Relaxed surfaces of ScTa5C5 (Cm)

Miller indices refer to the conventional cell with roughly a = 5.5 Å, b = 9.5 Å, c = 5.5 Å, beta = 109.5°. A slab's termination, or an adsorbate's site, needn't be the most stable one. Unless it was free, the lattice is the bulk crystal's, which may come from another functional.

A (131) slab (20 C, 4 Sc and 20 Ta atoms), relaxed in RPBE with the first 22 atoms held:
44
Lattice="7.1301 0 0 -2.8215 8.5145 0 0 0 21.8593" pbc="T T F"
Ta 4.223 1.447 9.706
Sc 7.071 0.046 9.793
C 2.136 0.7 9.785
C 6.387 2.139 9.784
C 3.548 3.531 9.76
Ta 5.714 4.163 9.786
C 0.695 4.951 9.822
Ta 2.747 5.592 9.759
Ta 0.054 7.153 9.8
C 2.101 7.779 9.791
Ta 1.441 2.798 9.897
Ta 2.004 0.622 12.015
C 1.358 2.808 12.047
Sc 3.507 3.59 12.049
C 5.701 4.244 12.041
Ta 0.659 4.991 11.962
C 2.823 5.683 12.04
C -0.016 7.075 12.016
Ta 2.15 7.707 12.042
Ta -0.689 2.182 12.056
C 4.261 8.495 12.078
Ta 5.007 6.341 12.153
C 0.001 0.017 7.366
C 5.666 4.2 7.438
C 2.891 5.645 7.42
C 4.211 1.421 7.482
Sc 0.658 5.017 7.503
C -0.011 7.127 7.482
Ta 3.668 3.641 7.634
Ta 4.975 6.398 7.626
Ta 2.129 0.586 7.661
Ta 6.274 2.04 7.654
Ta 2.211 7.753 7.665
Ta 7.027 0.032 14.198
Ta 4.264 1.371 14.195
Ta 1.458 2.709 14.161
Ta 5.517 4.109 14.169
Ta 2.907 5.706 14.181
C 4.93 6.307 14.331
Sc -0.041 7.142 14.341
C 2.092 0.725 14.353
C 6.401 2.126 14.424
C 3.486 3.522 14.438
C 2.159 7.761 14.423

A (131) slab (20 C, 4 Sc and 20 Ta atoms), relaxed in RPBE with the first 22 atoms held:
44
Lattice="7.1301 0 0 -2.8215 8.5145 0 0 0 21.8593" pbc="T T F"
C 0.001 0.017 6.116
C 4.211 1.421 6.232
C 5.666 4.2 6.188
C 2.891 5.645 6.17
C -0.011 7.127 6.232
Sc 0.658 5.017 6.253
Ta 2.129 0.586 6.411
Ta 6.274 2.04 6.404
Ta 3.668 3.641 6.384
Ta 4.975 6.398 6.376
Ta 2.211 7.753 6.415
Sc 7.071 0.046 8.543
C 2.136 0.7 8.535
Ta 4.223 1.447 8.456
C 6.387 2.139 8.534
C 3.548 3.531 8.51
Ta 5.714 4.163 8.536
Ta 2.747 5.592 8.509
C 2.101 7.779 8.541
Ta 1.441 2.798 8.647
C 0.695 4.951 8.572
Ta 0.054 7.153 8.55
Ta 2.058 0.616 10.742
Sc 3.524 3.559 10.742
Ta 0.681 5.012 10.729
Ta 2.132 7.782 10.742
Ta 6.398 2.139 10.76
C 1.361 2.801 10.796
C 5.7 4.25 10.771
C 2.838 5.703 10.764
Ta 5.016 6.359 10.844
C -0.007 7.069 10.788
C 4.275 8.499 10.812
Ta 7.034 0.032 12.921
Ta 4.267 1.369 12.934
Ta 1.454 2.709 12.888
Ta 5.515 4.108 12.881
Ta 2.912 5.718 12.887
C 4.934 6.31 13.034
C 2.092 0.724 13.095
Sc -0.039 7.14 13.087
C 6.401 2.127 13.151
C 3.483 3.528 13.151
C 2.167 7.764 13.162

A (131) slab (20 C, 4 Sc and 20 Ta atoms), relaxed in RPBE with the first 22 atoms held:
44
Lattice="7.1301 0 0 -2.8215 8.5145 0 0 0 21.8593" pbc="T T F"
C 6.401 2.126 6.185
C 3.486 3.522 6.172
C 2.159 7.761 6.186
C 2.092 0.725 6.256
C 4.93 6.307 6.278
Sc -0.041 7.142 6.269
Ta 7.027 0.032 6.412
Ta 4.264 1.371 6.415
Ta 1.458 2.709 6.448
Ta 5.517 4.109 6.441
Ta 2.907 5.706 6.429
Ta 5.007 6.341 8.456
C 4.261 8.495 8.531
Ta 2.004 0.622 8.594
Ta -0.689 2.182 8.553
C 1.358 2.808 8.563
Sc 3.507 3.59 8.56
C 5.701 4.244 8.568
Ta 0.659 4.991 8.647
C 2.823 5.683 8.57
C -0.016 7.075 8.593
Ta 2.15 7.707 8.568
Ta 1.411 2.819 10.731
C 2.119 0.684 10.81
Ta 4.23 1.424 10.833
C 6.37 2.146 10.789
C 3.543 3.536 10.841
Ta 5.691 4.23 10.771
C 0.697 4.95 10.814
Ta 2.769 5.627 10.807
Ta 0.03 7.094 10.792
C 2.088 7.777 10.79
Sc 4.246 8.51 10.77
Ta 2.124 0.583 12.912
Ta 6.266 2.045 12.906
Ta 3.664 3.639 12.947
Ta 2.202 7.758 12.913
Ta 4.967 6.393 12.967
C 4.209 1.418 13.072
Sc 0.659 5.016 13.107
C -0.011 7.126 13.116
C 7.123 0.02 13.209
C 5.661 4.196 13.151
C 2.89 5.644 13.174

A (131) slab with O added as an adsorbate (20 C, 1 O, 4 Sc and 20 Ta atoms), relaxed in RPBE with the first 22 atoms held:
45
Lattice="7.1301 0 0 -2.8215 8.5145 0 0 0 21.8593" pbc="T T F"
C 6.401 2.126 6.185
C 3.486 3.522 6.172
C 2.159 7.761 6.186
C 2.092 0.725 6.256
C 4.93 6.307 6.278
Sc -0.041 7.142 6.269
Ta 7.027 0.032 6.412
Ta 4.264 1.371 6.415
Ta 1.458 2.709 6.448
Ta 5.517 4.109 6.441
Ta 2.907 5.706 6.429
Ta 5.007 6.341 8.456
C 4.261 8.495 8.531
Ta 2.004 0.622 8.594
Ta -0.689 2.182 8.553
C 1.358 2.808 8.563
Sc 3.507 3.59 8.56
C 5.701 4.244 8.568
Ta 0.659 4.991 8.647
C 2.823 5.683 8.57
C -0.016 7.075 8.593
Ta 2.15 7.707 8.568
Ta 1.4 2.815 10.736
C 2.115 0.69 10.805
Ta 4.24 1.414 10.824
C 6.371 2.146 10.79
C 3.539 3.534 10.846
Ta 5.688 4.241 10.762
C 0.697 4.942 10.817
Ta 2.771 5.636 10.798
Ta 0.025 7.091 10.796
C 2.09 7.776 10.786
Sc 4.248 8.5 10.769
Ta 2.117 0.591 12.895
Ta 6.275 2.056 12.896
Ta 3.633 3.655 12.934
Ta 4.993 6.397 12.945
Ta 2.186 7.742 12.902
C 4.23 1.418 13.061
O 1.433 2.819 13.096
C 5.646 4.192 13.145
Sc 0.677 4.962 13.094
C -0.005 7.126 13.134
C 7.111 0.007 13.183
C 2.904 5.658 13.151

A (131) slab with O added as an adsorbate (20 C, 1 O, 4 Sc and 20 Ta atoms), relaxed in RPBE with the first 22 atoms held:
45
Lattice="7.1301 0 0 -2.8215 8.5145 0 0 0 21.8593" pbc="T T F"
C 0.001 0.017 6.116
C 4.211 1.421 6.232
C 5.666 4.2 6.188
C 2.891 5.645 6.17
C -0.011 7.127 6.232
Sc 0.658 5.017 6.253
Ta 2.129 0.586 6.411
Ta 6.274 2.04 6.404
Ta 3.668 3.641 6.384
Ta 4.975 6.398 6.376
Ta 2.211 7.753 6.415
Sc 7.071 0.046 8.543
C 2.136 0.7 8.535
Ta 4.223 1.447 8.456
C 6.387 2.139 8.534
C 3.548 3.531 8.51
Ta 5.714 4.163 8.536
Ta 2.747 5.592 8.509
C 2.101 7.779 8.541
Ta 1.441 2.798 8.647
C 0.695 4.951 8.572
Ta 0.054 7.153 8.55
Ta 2.067 0.619 10.743
Sc 3.532 3.55 10.735
Ta 0.687 5.016 10.738
Ta 2.135 7.795 10.746
Ta 6.39 2.133 10.76
C 1.364 2.81 10.797
C 5.707 4.257 10.769
C 2.842 5.7 10.76
Ta 5.007 6.366 10.822
C -0.002 7.067 10.796
C 4.279 8.503 10.817
Ta 7.06 0.043 12.919
Ta 4.254 1.355 12.909
Ta 1.468 2.72 12.875
Ta 5.564 4.116 12.864
Ta 2.913 5.723 12.867
C 4.922 6.314 13.017
C 2.097 0.723 13.113
C 6.395 2.102 13.134
C 3.509 3.534 13.14
O 0.592 4.91 13.099
Sc -0.02 7.095 13.077
C 2.181 7.77 13.13
